Relaxed structures: amorphous SiO2/HfO2 with an oxide layer of 50% Eu and 50% Ga

Each slab has the added oxide between SiO2 below and HfO2 above. Learned potentials melted, quenched and relaxed it. DFT then relaxed only its middle, for up to 12 steps.

A slab (Eu4Ga4Hf24O108Si24), relaxed in r2SCAN:
164
Lattice="10.5 0 0 0 10.5 0 0 0 29" pbc="T T F"
O 3.771 7.743 5.267
O 9.585 5.311 5.371
O 9.933 0.17 5.545
O 9.465 2.635 5.494
O 1.26 6.575 5.544
O 5.697 9.625 5.548
O 1.648 9.165 5.645
O 7.476 1.032 5.908
O 9.752 8.157 5.924
O 6.062 6.858 6.038
Si 2.315 7.725 5.963
Si 10.224 6.617 6.109
Si 5.131 8.196 6.054
O 4.958 1.707 6.244
Si 9.016 1.282 6.261
Si 9.757 3.975 6.299
Si 0.182 9.459 6.261
Si 6.038 0.501 6.371
O 5.662 4.224 6.613
O 0.708 3.971 7.016
Si 4.71 3.021 7.182
O 3.136 3.356 7.21
Si 5.891 5.716 7.212
O 8.655 4.036 7.487
O 2.402 7.455 7.574
O 4.741 8.423 7.625
O 9.818 6.382 7.68
O 0.458 9.829 7.837
O 6.136 0.165 7.93
O 9.345 1.273 7.882
Si 1.774 3.389 8.081
O 4.539 5.926 8.104
O 7.151 5.95 8.201
Si 8.667 5.42 8.321
Si 3.788 7.325 8.38
O 1.317 1.88 8.512
Si 0.189 0.711 8.671
O 5.104 2.772 8.727
O 1.977 4.133 9.502
Si 6.085 10.421 9.526
O 3.537 7.719 9.911
O 9.1 5.473 9.958
Si 5.895 2.713 10.115
O 7.03 9.23 10.098
O 4.583 10.127 10.082
O 10.442 0.481 10.209
O 6.639 1.284 10.214
O 6.889 3.969 10.162
Si 3.566 9.081 10.827
O 2.151 9.869 10.914
Si 1.744 3.567 11.026
O 1.976 1.973 11.195
Si 1.163 0.581 11.275
O 4.818 2.74 11.323
Ga 6.886 5.301 11.346
O 0.191 3.873 11.362
Si 9.725 5.155 11.46
Si 7.357 8.763 11.628
O 7.074 7.124 11.655
O 2.779 4.291 12.029
O 8.868 9.244 12.003
O 5.233 5.152 12.244
O 0.05 6.293 12.313
O 3.971 8.655 12.305
Si 4.293 3.793 12.442
O 8.399 4.821 12.411
O 0.344 0.544 12.645
O 6.386 9.252 12.831
Si 9.428 10.341 13.075
Eu 5.406 7.188 13.375
O 8.392 0.954 13.549
O 4.337 3.106 13.867
Si 0.15 6.343 13.972
Eu 4.631 10.383 13.965
O 10.07 9.534 14.346
O 2.482 9.934 14.367
O 0.007 4.787 14.527
O 9.168 6.861 14.508
Hf 8.054 4.758 14.556
O 1.4 7.131 14.629
O 7.215 3.042 14.784
O 6.377 5.652 14.771
O 4.548 8.391 15.02
O 1.161 2.116 15.118
Ga 7.495 1.18 15.156
Hf 1.007 0.239 15.405
O 7.521 9.761 15.521
Ga 1.214 3.83 15.612
O 5.627 1.091 15.727
Hf 2.769 8.171 15.748
Hf 8.902 8.511 15.763
Eu 5.036 3.557 15.927
O 2.824 4.648 15.981
O 8.42 4.559 16.564
O 8.736 1.793 16.719
O 10.209 9.654 16.748
O 2.311 9.829 16.759
O 8.411 7.253 17.299
O 3.434 7.189 17.413
Si 8.155 3.175 17.46
O 0.681 4.26 17.475
O 6.586 2.852 17.628
O 3.835 1.623 17.732
O 0.74 6.826 17.695
O 0.805 1.327 17.83
Hf 5.772 0.723 17.931
Hf 2.521 5.34 17.929
Hf 9.582 5.705 17.935
O 4.319 4.409 18.122
Hf 9.435 0.335 18.236
Ga 2.431 0.371 18.321
O 7.523 10.331 18.31
O 5.038 9.445 18.457
O 9.079 3.734 18.725
Eu 7.521 8.233 19.203
Hf 0.578 2.8 19.269
Hf 4.045 7.956 19.292
O 9.685 9.212 19.348
O 2.294 9.272 19.322
Hf 3.982 2.881 19.385
Hf 0.729 8.001 19.404
O 2.197 4.021 19.464
O 5.541 1.549 19.735
O 9.474 6.557 19.724
O 9.603 1.482 19.815
O 2.344 1.562 19.84
O 2.397 6.683 19.777
O 5.723 6.991 19.751
O 0.582 2.711 21.442
O 4.088 2.71 21.436
O 7.586 2.711 21.439
O 0.587 7.962 21.452
O 4.089 7.963 21.452
O 7.59 7.965 21.453
O 0.586 0.184 21.64
O 4.087 0.183 21.639
O 7.587 0.184 21.646
O 0.588 5.436 21.64
O 4.088 5.436 21.635
O 7.587 5.439 21.641
Hf 2.337 1.3 21.922
Hf 5.836 1.299 21.924
Hf 9.336 1.302 21.928
Hf 2.338 6.553 21.933
Hf 5.837 6.554 21.932
Hf 9.338 6.554 21.934
Hf 0.586 3.965 23.026
Hf 4.087 3.963 23.021
Hf 7.585 3.963 23.024
Hf 0.587 9.218 23.035
Hf 4.086 9.217 23.036
Hf 7.587 9.216 23.039
O 2.338 2.672 23.392
O 5.835 2.669 23.393
O 9.333 2.671 23.399
O 2.337 7.924 23.406
O 5.838 7.921 23.408
O 9.34 7.923 23.409
O 2.338 5.112 23.454
O 5.834 5.111 23.453
O 9.336 5.112 23.454
O 2.337 10.367 23.457
O 5.833 10.365 23.46
O 9.338 10.367 23.461

A slab (Eu4Ga4Hf24O108Si24), relaxed in r2SCAN:
164
Lattice="10.5 0 0 0 10.5 0 0 0 29" pbc="T T F"
O 0.125 0.099 5.209
O 0.422 7.996 5.267
O 2.744 9.601 5.416
O 8.546 9.056 5.513
O 8.246 1.367 5.634
Si 1.164 9.407 5.675
O 7.656 3.997 5.818
O 8.871 6.288 5.777
Si 9.131 0.048 5.916
Si 9.46 7.758 5.997
O 4.395 0.877 6.366
O 6.388 6.367 6.353
O 4.925 8.612 6.431
Si 7.792 2.586 6.623
Si 7.702 5.45 6.553
Si 3.871 9.848 6.601
O 3.899 6.18 7.074
Si 5.206 7.167 7.114
O 3.931 3.467 7.178
O 6.352 2.299 7.277
O 1.158 9.436 7.287
Si 4.771 2.083 7.409
O 9.299 10.493 7.546
O 9.624 7.905 7.632
O 8.867 2.793 7.835
Si 3.706 4.853 8.009
Si 10.282 9.322 8.093
O 7.91 5.144 8.158
O 3.472 9.816 8.189
O 2.251 5.004 8.708
O 5.641 7.363 8.679
O 4.45 1.598 8.922
Si 8.786 3.986 8.946
O 10.155 4.805 9.228
O 4.706 5.101 9.338
Si 3.476 0.381 9.358
O 1.947 0.883 9.473
O 10.442 9.133 9.649
Si 1.142 4.711 9.86
Si 5.359 6.486 10.02
O 1.163 3.175 10.373
O 8.216 3.398 10.351
O 10.059 0.936 10.641
Si 1.056 1.603 10.589
O 3.998 10.184 10.677
O 4.34 7.458 10.909
O 6.627 6.218 10.984
Si 9.871 9.815 10.978
O 1.268 5.684 11.171
O 8.304 9.479 11.237
O 7.072 1.226 11.646
Si 4.324 8.915 11.64
Si 7.884 2.629 11.762
O 1.652 1.292 12.059
O 5.842 9.287 12.133
O 0.24 9.217 12.163
Si 7.167 10.186 12.155
O 6.691 3.687 12.332
Eu 7.893 5.918 12.689
O 9.141 2.615 12.762
Si 0.988 5.665 12.791
O 3.196 9.007 12.777
Ga 1.724 10.015 12.839
O 4.225 4.884 13.133
O 0.921 4.147 13.27
O 10.075 6.355 13.252
Si 5.571 4.048 13.451
Hf 0.592 2.289 13.698
O 2.149 6.38 13.735
O 7.665 10.193 13.717
O 0.841 0.276 14.246
O 2.543 2.294 14.305
Si 3.619 5.933 14.298
O 7.632 7.505 14.32
O 5.173 2.761 14.372
O 6.465 5.024 14.425
O 4.607 7.2 14.478
Si 7.791 9.068 14.863
O 4.447 0.329 14.952
Si 3.874 1.833 14.971
Ga 6.12 7.012 15.438
O 10.46 2.422 15.631
Eu 10.252 7.063 15.633
O 9.209 9.124 15.6
O 3.68 5.193 15.783
O 6.51 9.048 15.901
O 8.905 5.225 16.152
Eu 0.288 0.062 16.283
Ga 5.599 0.132 16.369
Eu 5.665 3.868 16.43
Ga 10.354 4.049 16.43
O 1.093 5.462 16.42
O 3.892 2.243 16.564
O 1.466 8.55 16.658
O 6.816 1.457 16.842
O 6.46 6.14 16.998
Hf 2.644 5.41 17.689
O 4.461 10.362 17.898
O 1.815 0.435 18.014
O 1.669 3.591 18.036
O 9.396 7.135 17.951
O 9.508 0.563 18.093
O 9.491 3.701 18.121
Hf 8.136 5.566 18.117
O 3.7 7.204 18.125
Hf 2.722 9.025 18.11
O 4.215 4.069 18.197
O 6.954 3.752 18.291
Hf 8.082 1.983 18.393
Hf 2.915 2.099 18.424
O 1.264 5.762 19.27
O 6.408 8.827 19.431
O 1.263 8.883 19.448
O 6.561 5.799 19.61
Hf 0.173 0.27 19.696
O 6.701 1.525 19.673
Hf 0.296 3.803 19.689
Hf 5.17 7.277 19.656
Hf 10.393 7.347 19.669
Hf 5.462 10.488 19.717
Hf 5.463 4.036 19.755
O 1.356 2.027 19.916
O 4.138 2.056 20.017
O 9.283 5.504 20.08
O 3.915 9.039 20.124
O 9.32 2.094 20.153
O 4.103 5.513 20.223
O 9.407 9.097 20.206
O 5.19 0.285 21.768
O 10.443 0.287 21.779
O 5.19 3.792 21.773
O 10.442 3.789 21.781
O 5.19 7.285 21.77
O 10.443 7.284 21.78
O 2.663 0.285 21.966
O 7.915 0.286 21.97
O 2.661 3.789 21.96
O 7.916 3.787 21.97
O 2.66 7.283 21.966
O 7.914 7.287 21.972
Hf 3.78 2.038 22.248
Hf 3.778 9.034 22.25
Hf 9.033 2.036 22.26
Hf 3.781 5.536 22.252
Hf 9.033 5.538 22.264
Hf 9.03 9.037 22.262
Hf 1.198 0.285 23.361
Hf 6.441 0.285 23.354
Hf 1.198 3.786 23.361
Hf 6.444 3.787 23.357
Hf 1.196 7.284 23.364
Hf 6.44 7.286 23.358
O 5.148 2.037 23.722
O 10.402 2.036 23.735
O 5.146 5.545 23.731
O 10.4 5.542 23.74
O 5.147 9.038 23.723
O 10.403 9.038 23.733
O 2.345 2.039 23.777
O 7.589 2.036 23.781
O 2.345 5.532 23.784
O 7.588 5.535 23.785
O 2.346 9.033 23.783
O 7.589 9.037 23.786

A slab (Eu4Ga4Hf24O108Si24), relaxed in r2SCAN:
164
Lattice="10.5 0 0 0 10.5 0 0 0 29" pbc="T T F"
O 7.008 1.477 5.465
O 7.602 4.289 5.498
O 7.91 9.407 5.551
O 3.692 1.853 5.666
O 8.846 6.849 5.724
O 3.615 4.779 5.766
O 2.352 7.379 5.841
O 5.194 10.15 5.87
O 0.074 8.82 6.074
Si 6.789 10.482 6.11
Si 7.038 2.917 6.235
O 2.514 9.981 6.168
Si 9.007 8.393 6.277
Si 3.836 0.393 6.42
Si 3.943 3.288 6.42
Si 7.943 5.652 6.371
Si 2.973 6.073 6.589
Si 1.629 8.667 6.562
O 6.534 6.389 6.683
O 5.534 3.272 6.776
O 1.665 5.462 7.34
O 8.116 2.613 7.401
O 2.869 3.189 7.65
O 4.109 6.675 7.595
O 8.678 5.124 7.735
O 6.96 10.434 7.731
O 8.649 8.45 7.875
O 3.984 0.674 8.025
O 0.127 3.354 7.954
Si 5.672 6.67 8.014
Si 1.584 4.051 8.118
Si 9.042 3.619 8.249
O 1.655 8.47 8.188
O 6.181 8.06 8.71
Si 7.398 9.168 8.651
O 5.913 5.393 8.982
Si 3.542 0.769 9.577
O 1.77 4.381 9.701
Si 1.413 8.971 9.695
O 10.406 9.554 9.775
O 8.898 3.498 9.854
O 2.869 2.15 10.035
O 2.55 10.073 9.985
O 7.839 9.743 10.066
O 4.967 0.695 10.392
O 5.304 3.322 10.507
Si 5.838 4.848 10.544
Si 2.2 3.37 10.902
O 1.404 7.868 10.862
Si 9.297 9.815 10.894
Si 8.731 4.128 11.342
O 7.249 4.77 11.334
O 9.51 0.816 11.371
Si 5.193 1.994 11.44
O 4.914 5.795 11.467
O 0.892 2.712 11.563
O 9.709 5.316 11.787
Eu 6.391 9.804 11.95
O 2.939 4.251 12.042
O 6.564 1.546 12.145
O 8.865 8.839 12.093
Si 10.298 1.862 12.341
O 3.922 1.94 12.398
O 9.008 2.954 12.517
Si 1.615 7.779 12.47
O 4.543 9.195 12.612
Si 3.8 5.511 12.655
O 2.782 6.734 12.659
O 2.05 9.176 13.15
O 0.346 7.375 13.388
Ga 9.702 5.926 13.477
O 0.308 1.095 13.617
Si 3.534 9.355 13.823
O 7.242 10.058 13.935
Ga 8.594 8.826 13.976
O 4.381 5.413 14.147
Eu 7.651 1.74 14.234
Ga 3.648 2.035 14.187
O 8.358 6.989 14.386
O 3.44 0.254 14.669
O 5.38 2.383 14.686
O 2.244 2.873 14.978
O 3.935 8.343 15.032
O 10.241 5.191 15.059
O 6.886 4.381 15.189
O 9.728 9.525 15.169
Hf 0.458 0.562 15.644
O 9.499 2.017 15.561
Ga 4.104 6.589 15.663
O 2.251 6.142 15.837
Eu 0.378 7.583 15.81
Si 5.973 3.231 15.961
Hf 1.411 4.327 15.967
Hf 7.707 5.935 16.153
O 1.457 9.378 16.191
O 7.126 2.138 16.406
O 5.919 6.718 16.583
Eu 3.476 9.78 16.916
O 4.86 3.626 17.024
O 9.092 7.157 17.191
O 2.127 1.13 17.294
O 0.038 3.746 17.345
Hf 8.916 2.419 17.456
O 8.111 4.425 17.456
O 10.087 0.712 17.627
O 4.869 0.899 17.626
O 3.807 7.647 17.604
O 2.404 4.133 17.754
Hf 3.47 2.481 18.103
Hf 5.62 7.558 18.643
O 7.198 8.878 18.634
O 2.093 9.39 18.942
O 7.268 2.289 18.981
Hf 0.916 0.452 19.089
O 1.351 6.134 19.086
Hf 8.761 7.753 19.107
Hf 5.944 0.765 19.24
Hf 0.827 4.146 19.168
O 7.049 6.253 19.169
Hf 2.67 7.465 19.299
Hf 7.779 4.395 19.397
O 1.75 2.316 19.487
O 9.635 2.913 19.535
O 4.858 9.367 19.609
O 4.647 2.236 19.722
O 9.452 5.691 19.691
O 4.37 6.337 19.698
O 9.924 9.334 19.662
O 3.095 0.695 21.299
O 8.345 0.678 21.298
O 3.095 4.189 21.292
O 8.345 4.178 21.293
O 3.095 7.697 21.295
O 8.345 7.681 21.296
O 0.374 0.688 21.494
O 5.624 0.686 21.491
O 0.374 4.185 21.494
O 5.624 4.186 21.488
O 0.372 7.691 21.495
O 5.624 7.689 21.49
Hf 4.509 2.436 21.777
Hf 9.76 2.435 21.779
Hf 4.512 5.938 21.773
Hf 9.762 5.935 21.779
Hf 4.508 9.438 21.78
Hf 9.758 9.438 21.782
Hf 1.845 0.691 22.885
Hf 7.093 0.681 22.882
Hf 1.849 4.188 22.88
Hf 7.097 4.181 22.878
Hf 1.847 7.691 22.882
Hf 7.095 7.681 22.881
O 3.145 5.941 23.246
O 0.699 2.44 23.31
O 3.142 2.444 23.254
O 5.948 2.434 23.305
O 8.389 2.429 23.25
O 0.704 5.94 23.305
O 5.951 5.934 23.302
O 8.394 5.925 23.251
O 0.697 9.443 23.311
O 3.14 9.442 23.255
O 5.947 9.434 23.308
O 8.389 9.426 23.256

A slab (Eu4Ga4Hf24O108Si24), relaxed in r2SCAN:
164
Lattice="10.5 0 0 0 10.5 0 0 0 29" pbc="T T F"
O 0.666 5.363 5.243
O 9.705 2.914 5.325
O 2.442 7.147 5.613
O 4.953 0.424 5.684
O 10.183 0.298 5.752
O 7.594 1.298 5.763
O 0.193 8.203 5.849
O 2.316 9.972 5.85
Si 9.18 1.547 6.102
Si 10.303 4.247 6.059
O 4.221 5.457 6.091
Si 0.956 6.766 6.066
O 5.508 2.968 6.219
O 4.506 8.368 6.312
Si 0.749 9.684 6.315
Si 6.073 1.426 6.366
O 6.653 5.391 6.357
Si 3.874 9.891 6.386
O 9.153 5.271 6.517
Si 3.725 6.947 6.549
Si 5.353 4.503 6.736
O 0.578 3.699 7.38
Si 7.882 5.614 7.362
O 9.308 1.839 7.7
O 0.909 6.389 7.666
O 6.154 0.969 7.931
O 0.769 9.697 7.949
O 7.91 7.113 8.012
O 3.804 10.355 7.951
O 3.369 6.848 8.145
O 5.13 4.514 8.357
Si 10.492 2.656 8.475
O 7.689 4.542 8.583
Si 4.909 0.551 8.9
O 1.204 1.643 8.853
Si 2.011 6.292 8.851
Si 0.925 0.101 9.28
O 2.308 4.772 9.438
Si 6.301 4.638 9.47
O 4.378 1.803 9.721
Si 7.7 7.106 9.68
O 9.955 3.407 9.809
O 9.923 0.221 9.95
O 6.395 6.165 10.037
O 5.496 10.064 10.015
O 1.47 7.108 10.095
O 7.449 8.531 10.382
O 1.947 10.053 10.368
O 8.971 6.556 10.526
O 6.056 3.562 10.66
Si 2.514 4.493 11.009
Si 6.701 9.783 11.015
Si 4.835 2.548 11.075
O 7.783 0.425 11.38
Si 9.42 0.522 11.447
Si 10.137 3.521 11.412
O 3.48 3.294 11.459
O 3.296 5.801 11.655
Eu 1.537 8.445 11.694
O 1.131 4.081 11.752
O 9.819 2.026 12.01
Si 8.987 6.23 12.141
O 9.204 4.603 12.175
O 5.241 1.552 12.315
O 5.859 9.479 12.441
O 10.146 9.902 12.355
O 7.585 6.508 12.875
O 10.161 7.149 12.859
Si 4.04 5.784 13.098
Si 5.158 0.255 13.305
O 4.81 7.169 13.447
O 4.905 4.49 13.488
O 3.567 10.406 13.53
Ga 6.582 7.821 13.584
O 8.029 9.153 13.828
Ga 9.888 8.775 13.862
O 1.36 9.002 14.001
O 2.807 5.926 14.166
O 5.947 0.368 14.71
Si 2.437 9.993 14.655
O 7.138 2.959 14.807
Ga 1.879 4.68 15.131
Hf 5.409 3.639 15.21
O 0.043 4.573 15.275
O 1.756 0.741 15.465
O 3.173 3.326 15.45
O 6.266 8.134 15.45
Hf 7.446 9.724 15.629
Eu 9.028 2.85 15.672
O 9.597 8.586 15.765
O 3.208 9.166 15.817
Eu 4.274 7.06 15.886
O 5.945 5.36 15.983
O 9.013 0.648 16.12
Eu 10.181 6.487 16.536
Ga 2.477 2.027 16.564
O 2.13 5.878 16.578
O 5.252 3.214 17.325
Hf 9.891 9.983 17.549
O 1.293 3.127 17.553
O 8.014 3.497 17.602
O 1.033 8.524 17.564
O 8.213 6.385 17.713
O 7.965 9.261 17.672
O 3.631 1.097 17.777
O 4.317 8.329 17.787
Hf 2.818 9.7 17.768
Hf 6.54 4.97 17.898
O 4.381 5.609 18.069
O 1.184 0.453 18.266
Hf 2.414 4.981 18.344
O 0.514 5.888 18.573
O 9.441 1.067 18.863
Hf 4.823 2.299 19.034
O 6.367 1.175 19.108
Hf 7.783 7.852 19.141
Hf 0.741 2.184 19.276
Hf 7.973 2.352 19.27
O 6.387 6.34 19.388
Hf 4.593 7.25 19.393
Hf 1.067 7.593 19.378
O 9.734 8.626 19.596
O 2.729 3.341 19.654
O 6.274 3.703 19.696
O 2.703 6.383 19.731
O 2.69 8.957 19.707
O 9.766 3.43 19.8
O 6.135 8.762 19.81
O 0.976 2.394 21.393
O 4.479 2.392 21.389
O 7.978 2.396 21.388
O 0.985 7.645 21.375
O 4.479 7.643 21.386
O 7.978 7.645 21.379
O 0.984 4.919 21.578
O 4.482 4.919 21.579
O 7.982 4.923 21.576
O 0.983 10.174 21.572
O 4.484 10.17 21.585
O 7.981 10.173 21.579
Hf 2.733 3.804 21.872
Hf 6.232 3.805 21.868
Hf 9.731 3.808 21.873
Hf 2.731 9.056 21.864
Hf 6.232 9.057 21.869
Hf 9.732 9.06 21.858
Hf 0.981 1.139 22.973
Hf 4.483 1.142 22.974
Hf 7.982 1.144 22.972
Hf 0.985 6.396 22.962
Hf 4.483 6.39 22.969
Hf 7.983 6.395 22.964
O 2.731 2.436 23.348
O 6.23 2.437 23.343
O 2.726 7.688 23.339
O 6.235 7.685 23.341
O 9.733 7.691 23.329
O 9.725 2.44 23.35
O 2.734 5.246 23.394
O 6.233 5.244 23.392
O 9.734 5.25 23.392
O 2.728 10.494 23.393
O 6.235 10.494 23.4
O 9.734 10.496 23.39

A slab (Eu4Ga4Hf24O108Si24), relaxed in r2SCAN:
164
Lattice="10.5 0 0 0 10.5 0 0 0 29" pbc="T T F"
O 9.567 7.525 5.106
O 6.724 8.22 5.085
O 1.742 6.793 5.562
O 4.538 7.1 5.606
Si 8.147 7.855 5.874
Si 5.357 8.448 6.023
Si 0.199 6.823 6.084
O 7.968 3.675 6.255
O 10.166 5.298 6.334
Si 3.17 6.574 6.334
O 4.016 9.436 6.365
O 6.979 1.038 6.547
O 5.403 3.307 6.535
O 3.407 5.007 6.586
O 7.877 6.436 6.719
O 8.493 9.266 6.656
Si 6.842 2.643 6.883
Si 8.683 5.002 6.94
O 6.141 8.973 7.38
Si 7.304 10.127 7.368
Si 4.506 4.257 7.501
O 0.11 7.643 7.486
O 3.148 7.397 7.739
Si 3.329 9.028 7.813
O 1.824 9.548 8.063
O 5.345 5.358 8.415
O 6.963 2.756 8.492
O 3.683 3.305 8.512
O 8.854 4.557 8.513
Si 0.592 8.653 8.65
O 7.638 0.006 8.894
O 9.391 1.949 9.14
O 4.172 9.455 9.129
O 10.077 9.801 9.133
Si 8.345 3.192 9.221
Si 9.039 0.414 9.577
O 0.933 7.744 9.928
Si 5.189 5.798 10.043
Si 3.405 3.358 10.142
O 4.356 7.178 10.382
O 1.96 4.053 10.499
Si 4.478 8.833 10.587
O 4.506 4.458 10.702
O 6.639 6.061 10.75
O 3.414 1.876 10.842
O 8.082 3.39 10.787
O 9.115 6.872 10.953
O 5.95 9.165 11.148
O 9.042 0.274 11.197
O 1.17 0.483 11.336
Si 0.133 7.364 11.274
O 3.427 9.678 11.53
Si 2.754 0.667 11.793
Si 7.799 6.44 11.81
Si 1.324 4.577 11.896
O 0.939 6.149 11.941
Si 10.388 10.317 12.033
O 10.433 3.74 12.101
Si 8.829 3.694 12.166
O 0.031 8.704 12.196
O 8.173 5.085 12.683
Ga 6.408 9.099 12.879
O 7.532 7.569 12.961
O 2.4 4.331 13.082
O 2.73 1.01 13.347
O 8.426 2.573 13.289
O 10.026 0.42 13.505
O 7.322 0.018 13.705
O 3.313 6.752 13.753
Si 8.583 1.027 13.914
O 5.155 8.622 14.085
Si 3.014 5.226 14.301
Si 3.88 7.938 14.738
O 4.398 4.529 14.901
O 9.657 5.619 15.035
Eu 8.242 7.377 15.299
O 4.854 0.977 15.447
Eu 2.399 0.664 15.486
O 8.447 1.395 15.477
Eu 8.389 3.898 15.494
O 1.925 5.313 15.465
O 2.968 9.003 15.568
Ga 4.695 2.831 15.683
O 6.972 5.603 15.686
Hf 6.679 0.522 16.108
O 4.17 7.05 16.102
O 10.247 7.848 16.152
O 6.442 2.883 16.313
O 7.061 9.069 16.315
O 0.474 0.124 16.426
Ga 5.399 5.747 16.527
Hf 0.458 5.934 16.543
O 3.091 2.695 16.607
O 9.72 4.389 17.301
Hf 0.23 9.134 17.576
O 1.619 7.358 17.784
Hf 3.574 8.257 17.775
O 8.308 6.943 17.915
O 6.886 0.766 18.05
O 4.939 4.665 18
O 5.564 7.09 18.007
O 1.596 4.876 18.22
O 2.188 9.818 18.205
O 5.05 9.532 18.288
Hf 7.039 8.58 18.381
O 8.895 9.571 18.358
Hf 3.207 3.537 18.451
Eu 6.807 3.098 18.621
Ga 0.014 3.506 18.763
O 9.104 2.32 18.864
O 4.494 2.142 19.038
O 1.557 2.384 19.072
O 3.491 7.241 19.567
Hf 8.573 0.621 19.713
Hf 5.276 6.058 19.748
Hf 1.641 6.279 19.707
Hf 1.845 0.541 19.766
Hf 5.371 0.506 19.751
Hf 8.705 6.282 19.763
O 10.441 7.302 19.8
O 7.002 4.795 20.074
O 6.971 7.295 20.088
O 0.052 10.341 20.144
O 3.503 4.722 20.197
O 10.371 4.743 20.178
O 7.009 9.772 20.201
O 6.928 1.788 20.302
O 3.553 10.222 20.355
O 1.746 0.671 21.872
O 5.258 0.672 21.869
O 8.751 0.678 21.869
O 1.754 5.921 21.864
O 5.249 5.923 21.867
O 8.75 5.926 21.864
O 1.752 3.391 22.061
O 5.251 3.393 22.057
O 8.751 3.398 22.064
O 1.749 8.643 22.062
O 5.25 8.645 22.066
O 8.75 8.649 22.061
Hf 0.002 4.51 22.347
Hf 3.501 4.509 22.348
Hf 7 4.512 22.347
Hf 0 9.763 22.353
Hf 3.5 9.758 22.352
Hf 7 9.764 22.354
Hf 8.749 7.176 23.449
Hf 1.75 1.924 23.455
Hf 5.252 1.926 23.451
Hf 8.751 1.925 23.456
Hf 1.749 7.171 23.45
Hf 5.249 7.173 23.453
O 3.503 0.629 23.822
O 7.005 0.631 23.83
O 10.498 0.63 23.83
O 0.002 5.879 23.819
O 3.501 5.877 23.823
O 6.999 5.88 23.822
O 0.002 3.073 23.879
O 3.501 3.071 23.878
O 6.998 3.074 23.876
O 3.497 8.319 23.881
O 7 8.322 23.879
O 10.498 8.321 23.877

A slab (Eu4Ga4Hf24O108Si24), relaxed in r2SCAN:
164
Lattice="10.5 0 0 0 10.5 0 0 0 29" pbc="T T F"
O 8.241 4.316 5.206
O 5.349 4.508 5.339
O 0.232 5.026 5.325
O 10.277 2.437 5.728
O 2.716 5.594 5.739
O 0.695 7.567 5.796
Si 9.689 3.949 5.912
Si 6.854 4.629 6.021
O 0.072 10.287 5.974
Si 1.188 6.043 6.143
O 8.18 1.117 6.168
O 2.595 9.152 6.155
Si 3.985 4.705 6.264
O 5.634 1.477 6.388
Si 9.772 1.103 6.526
O 3.477 3.138 6.503
O 6.851 6.189 6.531
Si 0.996 9.025 6.463
O 5.046 8.304 6.967
Si 7.044 1.832 7.083
Si 4.295 1.884 7.2
O 6.988 3.467 7.172
Si 3.743 9.258 7.304
O 3.729 0.395 7.518
O 9.613 4.097 7.539
O 4.532 5.652 7.515
Si 5.669 6.847 7.47
O 0.929 5.877 7.754
O 0.747 9.041 8.073
O 9.845 1.242 8.178
O 7.288 1.22 8.579
O 4.702 2.615 8.585
Si 10.188 5.199 8.577
O 3.22 8.6 8.697
O 8.946 6.193 8.862
O 6.398 7.083 8.895
Si 8.727 0.973 9.316
Si 1.769 8.891 9.337
Si 7.691 6.674 9.801
O 0.264 4.462 9.865
O 9.164 10.038 9.932
O 2.921 4.173 10.038
O 1.661 10.337 9.994
Si 4.029 2.955 10.054
O 1.711 7.798 10.523
O 3.2 1.717 10.631
O 8.426 1.851 10.671
O 8.142 7.93 10.715
Si 1.517 4.365 10.877
O 7.075 5.658 10.889
Si 2.426 0.472 11.247
O 5.174 3.275 11.157
O 5.989 0.563 11.319
Si 8.892 9.209 11.306
Si 7.448 1.179 11.78
O 1.432 5.68 11.819
O 5.732 8.41 11.796
O 3.589 9.995 11.839
O 1.281 3.197 11.934
Si 2.278 7.051 11.857
O 3.81 6.628 12.021
Si 5.18 9.856 12.072
Hf 5.797 6.403 12.214
O 10.083 8.598 12.202
O 1.253 0.617 12.325
O 8.19 10.314 12.322
Si 5.609 3.206 12.728
O 7.058 2.35 12.852
O 5.766 4.685 13.256
O 1.843 7.84 13.255
Si 0.32 8.409 13.635
Ga 1 3.436 13.679
O 5.441 10.046 13.741
Si 0.684 0.87 13.817
O 9.985 2.09 13.772
O 4.625 2.397 13.758
O 6.678 6.988 13.903
O 0.404 9.876 14.349
O 1.781 1.809 14.541
O 10.228 7.344 14.656
Ga 5.96 8.473 14.663
Ga 5.395 1.091 14.792
O 1.723 4.592 14.832
Hf 8.748 2.515 15.425
O 7.092 1.362 15.512
O 9.132 4.427 15.517
Eu 8.361 6.591 15.542
O 7.575 8.817 15.512
Eu 2.607 6.513 15.607
O 4.569 8.055 15.799
Eu 3.038 2.97 15.992
O 9.685 0.947 16.076
O 4.375 1.092 16.272
O 4.064 4.979 16.309
Ga 8.013 10.332 16.394
O 1.533 6.187 17.461
O 6.371 6.451 17.517
O 1.309 2.757 17.562
O 6.386 10.024 17.599
O 8.861 2.776 17.653
O 8.983 6.456 17.687
Hf 5.292 8.209 17.73
O 1.239 10.228 17.736
Eu 10.338 4.684 17.759
O 8.969 10.031 17.947
Hf 10.4 1.087 18.1
O 4.096 2.96 18.07
Hf 4.898 5.008 18.134
Hf 4.923 0.97 18.232
O 3.986 6.848 18.483
O 4.006 9.633 18.492
O 6.561 4.431 19.078
O 6.543 1.38 19.31
Hf 7.82 6.5 19.26
Hf 2.396 2.948 19.422
Hf 7.855 2.938 19.439
Hf 2.225 6.338 19.381
O 6.469 8.177 19.432
Hf 7.725 9.826 19.449
Hf 2.233 10.03 19.398
O 1.2 4.582 19.58
O 1.177 1.328 19.737
O 3.729 4.74 19.842
O 8.987 4.711 19.818
O 1.747 8.177 19.76
O 3.708 1.205 19.87
O 9.068 1.197 19.869
O 8.91 8.181 19.927
O 7.879 2.948 21.519
O 2.63 2.955 21.518
O 2.629 6.45 21.518
O 7.878 6.452 21.518
O 2.628 9.948 21.517
O 7.878 9.951 21.519
O 5.158 2.95 21.716
O 10.409 2.949 21.715
O 10.407 6.445 21.715
O 5.157 6.451 21.714
O 10.405 9.948 21.715
O 5.158 9.95 21.715
Hf 4.046 1.199 21.999
Hf 9.294 1.2 22.001
Hf 4.044 4.7 22.002
Hf 9.294 4.697 22.002
Hf 4.044 8.201 22
Hf 9.293 8.197 22.001
Hf 1.382 2.949 23.105
Hf 6.631 2.949 23.105
Hf 1.381 6.446 23.105
Hf 6.63 6.45 23.104
Hf 1.38 9.947 23.102
Hf 6.632 9.949 23.106
O 0.236 1.199 23.528
O 2.678 1.201 23.47
O 5.486 1.199 23.53
O 7.928 1.202 23.476
O 0.235 4.697 23.531
O 2.678 4.702 23.477
O 5.484 4.701 23.529
O 7.925 4.7 23.473
O 0.237 8.197 23.525
O 2.679 8.199 23.475
O 5.487 8.202 23.528
O 7.929 8.2 23.477
